Relaxed structures from a DFT study of Mo(NH)Br4 adsorbed on Mo/N-terminated β-Mo2N(001)

They can include metastable forms and reference structures, such as a clean host or a free molecule. Learned potentials proposed many of the starting structures, and made any amorphous part.

A slab (Br4HMo73N37), relaxed in rev-vdW-DF2 with the first 72 atoms held:
115
Lattice="12.0037 0 0 -3.0009 9.0027 0 0 0 27.5" pbc="T T F"
Mo 1.511 1.5 6
Mo 7.512 1.5 6
Mo -1.49 4.501 6
Mo 4.511 4.501 6
Mo 1.51 7.502 6
Mo 7.512 7.502 6
N 0.01 0 6.094
N 6.012 0 6.094
N 3.011 3.001 6.094
N 9.013 3.001 6.094
N 0.01 6.002 6.094
N 6.012 6.002 6.094
Mo 4.511 1.5 6.189
Mo 10.513 1.5 6.189
Mo 1.511 4.501 6.189
Mo 7.512 4.501 6.189
Mo -1.49 7.502 6.189
Mo 4.511 7.502 6.189
Mo 3.011 0 7.997
Mo 9.013 0 7.997
Mo 0.01 3.001 7.997
Mo 6.012 3.001 7.997
Mo 3.011 6.002 7.997
Mo 9.013 6.002 7.997
N 1.511 1.5 8.091
N 7.512 1.5 8.091
N -1.49 4.501 8.091
N 4.511 4.501 8.091
N 1.51 7.502 8.091
N 7.512 7.502 8.091
Mo 0.01 0 8.185
Mo 6.012 0 8.185
Mo 3.011 3.001 8.185
Mo 9.013 3.001 8.185
Mo 0.01 6.002 8.185
Mo 6.012 6.002 8.185
Mo 4.511 1.5 9.993
Mo 10.513 1.5 9.993
Mo 1.511 4.501 9.993
Mo 7.512 4.501 9.993
Mo -1.49 7.502 9.993
Mo 4.511 7.502 9.993
N 3.011 0 10.088
N 9.013 0 10.088
N 0.01 3.001 10.088
N 6.012 3.001 10.088
N 3.011 6.002 10.088
N 9.013 6.002 10.088
Mo 1.511 1.5 10.182
Mo 7.512 1.5 10.182
Mo -1.49 4.501 10.182
Mo 4.511 4.501 10.182
Mo 1.51 7.502 10.182
Mo 7.512 7.502 10.182
Mo 0.01 0 11.99
Mo 6.012 0 11.99
Mo 3.011 3.001 11.99
Mo 9.013 3.001 11.99
Mo 0.01 6.002 11.99
Mo 6.012 6.002 11.99
N 4.511 1.5 12.084
N 10.513 1.5 12.084
N 1.511 4.501 12.084
N 7.512 4.501 12.084
N -1.49 7.502 12.084
N 4.511 7.502 12.084
Mo 3.011 0 12.178
Mo 9.013 0 12.178
Mo 0.01 3.001 12.178
Mo 6.012 3.001 12.178
Mo 3.011 6.002 12.178
Mo 9.013 6.002 12.178
N 0.001 0.012 14.043
N 6.016 0.001 14.05
N 3.022 2.994 14.05
N 8.996 3.013 14.046
N 0.009 6.001 14.036
Mo 1.508 1.477 14.128
Mo -1.483 4.527 14.139
N 6.008 6.004 14.055
Mo 1.493 7.49 14.125
Mo 7.531 7.514 14.129
Mo 4.538 1.525 14.249
Mo 7.511 1.497 14.164
Mo 4.515 4.5 14.165
Mo -1.485 7.497 14.239
Mo 10.502 1.517 14.257
Mo 1.503 4.489 14.262
Mo 7.481 4.483 14.252
Mo 4.516 7.511 14.266
Mo 6.036 0.015 16.047
Mo 9.005 0.005 15.978
Mo 0.007 3.002 15.965
Mo 3.007 3.041 16.042
Mo 6.008 3.004 15.961
Mo 9.001 2.984 16.037
Mo 3.017 6.003 15.969
Mo 5.971 5.992 16.051
Mo 9.024 6.037 16.061
Mo -2.944 8.965 16.124
Mo -0.01 8.979 16.054
N 1.513 1.548 16.212
N 10.503 4.456 16.241
Mo -0.062 6.062 16.195
N 1.569 7.491 16.219
N 7.449 7.517 16.21
N 7.499 1.518 16.352
N 4.515 4.49 16.36
N -0.119 6.122 18.201
Mo -1.429 7.457 18.25
Br 3.315 0.365 18.58
Br 11.664 0.381 18.641
Br 8.642 5.743 18.591
H 0.327 5.656 19.001
Br -1.268 7.303 20.809

A slab (Br4HMo73N37), relaxed in rev-vdW-DF2 with the first 72 atoms held:
115
Lattice="12.0037 0 0 -3.0009 9.0027 0 0 0 27.5" pbc="T T F"
Mo 1.511 1.5 6
Mo 7.512 1.5 6
Mo -1.49 4.501 6
Mo 4.511 4.501 6
Mo 1.51 7.502 6
Mo 7.512 7.502 6
N 0.01 0 6.094
N 6.012 0 6.094
N 3.011 3.001 6.094
N 9.013 3.001 6.094
N 0.01 6.002 6.094
N 6.012 6.002 6.094
Mo 4.511 1.5 6.189
Mo 10.513 1.5 6.189
Mo 1.511 4.501 6.189
Mo 7.512 4.501 6.189
Mo -1.49 7.502 6.189
Mo 4.511 7.502 6.189
Mo 3.011 0 7.997
Mo 9.013 0 7.997
Mo 0.01 3.001 7.997
Mo 6.012 3.001 7.997
Mo 3.011 6.002 7.997
Mo 9.013 6.002 7.997
N 1.511 1.5 8.091
N 7.512 1.5 8.091
N -1.49 4.501 8.091
N 4.511 4.501 8.091
N 1.51 7.502 8.091
N 7.512 7.502 8.091
Mo 0.01 0 8.185
Mo 6.012 0 8.185
Mo 3.011 3.001 8.185
Mo 9.013 3.001 8.185
Mo 0.01 6.002 8.185
Mo 6.012 6.002 8.185
Mo 4.511 1.5 9.993
Mo 10.513 1.5 9.993
Mo 1.511 4.501 9.993
Mo 7.512 4.501 9.993
Mo -1.49 7.502 9.993
Mo 4.511 7.502 9.993
N 3.011 0 10.088
N 9.013 0 10.088
N 0.01 3.001 10.088
N 6.012 3.001 10.088
N 3.011 6.002 10.088
N 9.013 6.002 10.088
Mo 1.511 1.5 10.182
Mo 7.512 1.5 10.182
Mo -1.49 4.501 10.182
Mo 4.511 4.501 10.182
Mo 1.51 7.502 10.182
Mo 7.512 7.502 10.182
Mo 0.01 0 11.99
Mo 6.012 0 11.99
Mo 3.011 3.001 11.99
Mo 9.013 3.001 11.99
Mo 0.01 6.002 11.99
Mo 6.012 6.002 11.99
N 4.511 1.5 12.084
N 10.513 1.5 12.084
N 1.511 4.501 12.084
N 7.512 4.501 12.084
N -1.49 7.502 12.084
N 4.511 7.502 12.084
Mo 3.011 0 12.178
Mo 9.013 0 12.178
Mo 0.01 3.001 12.178
Mo 6.012 3.001 12.178
Mo 3.011 6.002 12.178
Mo 9.013 6.002 12.178
N 5.998 0.012 14.05
N 9.017 2.99 14.038
N 6.003 6.005 14.037
Mo 7.536 1.502 14.118
N 3.005 3.004 14.055
Mo 4.506 4.526 14.112
Mo 10.49 4.495 14.132
N 0.01 6.002 14.057
Mo 7.51 7.475 14.135
N -2.976 8.99 14.053
Mo 1.518 1.5 14.168
Mo 7.517 4.506 14.229
Mo 1.501 7.508 14.166
Mo 4.476 1.476 14.256
Mo 10.514 1.472 14.259
Mo 1.515 4.512 14.272
Mo -1.468 7.516 14.258
Mo 4.516 7.53 14.256
Mo 0.028 0.025 16.045
Mo 3.021 0.012 15.97
Mo 9.014 0.001 15.97
Mo 0.02 3.003 15.973
Mo 2.975 2.984 16.05
Mo 3.009 6.006 15.976
Mo 2.997 8.976 16.039
Mo 6.041 3.041 16.116
Mo 8.966 3.057 16.111
Mo 0.045 6.019 16.054
Mo 6.079 5.969 16.109
Mo 9.001 5.979 16.08
N 7.519 1.451 16.22
N -1.427 4.491 16.214
N 4.449 4.527 16.208
N 7.523 7.55 16.224
N 1.52 1.488 16.364
N 1.5 7.519 16.361
N 6.11 3.112 18.118
Mo 7.435 4.424 18.223
Br 9.36 2.682 18.622
Br 9.35 6.325 18.617
Br 5.697 6.358 18.621
H 5.617 2.626 18.877
Br 7.245 4.237 20.778

A slab (Br4HMo73N37), relaxed in rev-vdW-DF2 with the first 72 atoms held:
115
Lattice="12.0037 0 0 -3.0009 9.0027 0 0 0 27.5" pbc="T T F"
Mo 1.511 1.5 6
Mo 7.512 1.5 6
Mo -1.49 4.501 6
Mo 4.511 4.501 6
Mo 1.51 7.502 6
Mo 7.512 7.502 6
N 0.01 0 6.094
N 6.012 0 6.094
N 3.011 3.001 6.094
N 9.013 3.001 6.094
N 0.01 6.002 6.094
N 6.012 6.002 6.094
Mo 4.511 1.5 6.189
Mo 10.513 1.5 6.189
Mo 1.511 4.501 6.189
Mo 7.512 4.501 6.189
Mo -1.49 7.502 6.189
Mo 4.511 7.502 6.189
Mo 3.011 0 7.997
Mo 9.013 0 7.997
Mo 0.01 3.001 7.997
Mo 6.012 3.001 7.997
Mo 3.011 6.002 7.997
Mo 9.013 6.002 7.997
N 1.511 1.5 8.091
N 7.512 1.5 8.091
N -1.49 4.501 8.091
N 4.511 4.501 8.091
N 1.51 7.502 8.091
N 7.512 7.502 8.091
Mo 0.01 0 8.185
Mo 6.012 0 8.185
Mo 3.011 3.001 8.185
Mo 9.013 3.001 8.185
Mo 0.01 6.002 8.185
Mo 6.012 6.002 8.185
Mo 4.511 1.5 9.993
Mo 10.513 1.5 9.993
Mo 1.511 4.501 9.993
Mo 7.512 4.501 9.993
Mo -1.49 7.502 9.993
Mo 4.511 7.502 9.993
N 3.011 0 10.088
N 9.013 0 10.088
N 0.01 3.001 10.088
N 6.012 3.001 10.088
N 3.011 6.002 10.088
N 9.013 6.002 10.088
Mo 1.511 1.5 10.182
Mo 7.512 1.5 10.182
Mo -1.49 4.501 10.182
Mo 4.511 4.501 10.182
Mo 1.51 7.502 10.182
Mo 7.512 7.502 10.182
Mo 0.01 0 11.99
Mo 6.012 0 11.99
Mo 3.011 3.001 11.99
Mo 9.013 3.001 11.99
Mo 0.01 6.002 11.99
Mo 6.012 6.002 11.99
N 4.511 1.5 12.084
N 10.513 1.5 12.084
N 1.511 4.501 12.084
N 7.512 4.501 12.084
N -1.49 7.502 12.084
N 4.511 7.502 12.084
Mo 3.011 0 12.178
Mo 9.013 0 12.178
Mo 0.01 3.001 12.178
Mo 6.012 3.001 12.178
Mo 3.011 6.002 12.178
Mo 9.013 6.002 12.178
N 11.992 0.004 14.035
Mo 1.554 1.461 13.989
N 3.012 2.984 14.035
N 9.011 3.015 14.035
Mo -1.48 4.486 13.982
N 6.024 0.003 14.079
N 0.012 6.005 14.087
N 5.999 6.004 14.075
Mo 7.547 1.506 14.186
Mo 1.533 4.535 14.246
Mo 4.494 4.49 14.18
Mo 1.545 7.453 14.189
Mo 7.508 7.544 14.195
Mo 4.494 1.51 14.266
Mo 10.447 1.482 14.257
Mo 7.471 4.474 14.255
Mo -1.522 7.526 14.259
Mo 4.529 7.528 14.277
Mo 3.011 0.015 15.953
Mo 0.006 2.944 16.028
Mo 5.997 2.976 15.986
N 10.452 4.452 16.024
Mo 2.957 5.942 16.042
Mo 9.107 6.09 16.029
Mo 5.974 8.988 16.012
Mo 5.937 0.009 16.064
Mo 11.92 0.086 16.081
N 1.599 1.473 16.079
Mo 8.875 2.959 16.089
Mo 2.984 3.137 16.073
Mo 6.045 6.025 16.057
Mo -0.028 6.153 16.137
N 4.595 4.524 16.321
N 7.438 1.42 16.361
N 1.523 7.517 16.371
N 7.502 7.534 16.364
N -1.509 6.254 17.644
Mo -0.82 4.319 18.029
Br 2.034 4.504 18.201
Br -0.36 1.424 18.397
H -1.549 6.958 18.39
Br 8.642 3.695 18.581
Br -0.469 4.64 20.482
